Relaxed crystal structures

CdZn7Se8 (F-43m), relaxed in r2SCAN:
{"group": "F-43m", "cell": {"a": 11.452}, "sites": [["Cd", "4a", 0, 0, 0], ["Zn", "4b", 0.5, 0.5, 0.5], ["Zn", "24g", 0.0007, 0.25, 0.25], ["Se", "16e", 0.3749, 0.3749, 0.3749], ["Se", "16e", 0.8692, 0.8692, 0.8692]]}

CdGaON (Pca21), relaxed in r2SCAN:
{"group": "Pca2_1", "cell": {"a": 5.803, "b": 6.92, "c": 5.347}, "sites": [["Cd", "4a", 0.0711, 0.1448, 0], ["Ga", "4a", 0.0909, 0.6051, 0.0097], ["O", "4a", 0.0479, 0.1516, 0.4268], ["N", "4a", 0.1042, 0.5937, 0.3694]]}

CdIn2GeN4 (I-42m), relaxed in r2SCAN:
{"group": "I-42m", "cell": {"a": 4.97, "c": 9.271}, "sites": [["Cd", "2a", 0, 0, 0], ["In", "4d", 0, 0.5, 0.25], ["Ge", "2b", 0, 0, 0.5], ["N", "8i", 0.2158, 0.2158, 0.3821]]}

Cd4Te2SeS (I-42m), relaxed in r2SCAN:
{"group": "I-42m", "cell": {"a": 6.294, "c": 12.502}, "sites": [["Cd", "8i", 0.2426, 0.2426, 0.3869], ["Te", "4d", 0, 0.5, 0.25], ["Se", "2a", 0, 0, 0], ["S", "2b", 0, 0, 0.5]]}

Cd4Te2SeS (I-4), relaxed in r2SCAN:
{"group": "I-4", "cell": {"a": 6.283, "c": 12.522}, "sites": [["Cd", "8g", 0.2427, 0.2209, 0.3779], ["Te", "2a", 0, 0, 0], ["Te", "2c", 0, 0.5, 0.25], ["Se", "2d", 0, 0.5, 0.75], ["S", "2b", 0, 0, 0.5]]}

BeCdSn2P4 (I-4), relaxed in r2SCAN:
{"group": "I-4", "cell": {"a": 5.638, "c": 11.347}, "sites": [["Be", "2a", 0, 0, 0], ["Cd", "2c", 0, 0.5, 0.25], ["Sn", "2b", 0, 0, 0.5], ["Sn", "2d", 0, 0.5, 0.75], ["P", "8g", 0.2232, 0.2279, 0.8858]]}

Cd3Te2S (P3m1), relaxed in r2SCAN:
{"group": "P3m1", "cell": {"a": 4.476, "c": 10.985}, "sites": [["Cd", "1a", 0, 0, 0], ["Cd", "1b", "1/3", "2/3", 0.3553], ["Cd", "1c", "2/3", "1/3", 0.6458], ["Te", "1a", 0, 0, 0.7434], ["Te", "1b", "1/3", "2/3", 0.0971], ["S", "1c", "2/3", "1/3", 0.4146]]}

Cd3Te2S (Cc), relaxed in r2SCAN:
{"group": "Cc", "cell": {"a": 7.744, "b": 13.427, "c": 7.729, "beta": 109.31}, "sites": [["Cd", "4a", 0.107, 0.0711, 0.357], ["Cd", "4a", 0.1463, 0.4165, 0.3886], ["Cd", "4a", 0.1138, 0.766, 0.3876], ["S", "4a", -0.003, 0.0777, 0.003], ["Te", "4a", -0.0045, 0.4145, 0.0017], ["Te", "4a", -0.0023, 0.7548, 0.0016]]}

CdSnP2 (I-42d), relaxed in r2SCAN:
{"group": "I-42d", "cell": {"a": 5.934, "c": 11.598}, "sites": [["Cd", "4a", 0, 0, 0], ["Sn", "4b", 0, 0, 0.5], ["P", "8d", 0.2577, 0.25, 0.125]]}

CdIn2GeN4 (Pmn21), relaxed in r2SCAN:
{"group": "Pmn2_1", "cell": {"a": 6.992, "b": 5.878, "c": 5.583}, "sites": [["In", "4b", 0.2479, 0.3248, 0], ["Cd", "2a", 0, 0.1602, 0.4969], ["Ge", "2a", 0, 0.8216, 0.0012], ["N", "2a", 0, 0.8057, 0.3342], ["N", "2a", 0, 0.1259, 0.9041], ["N", "4b", 0.2816, 0.3255, 0.3858]]}
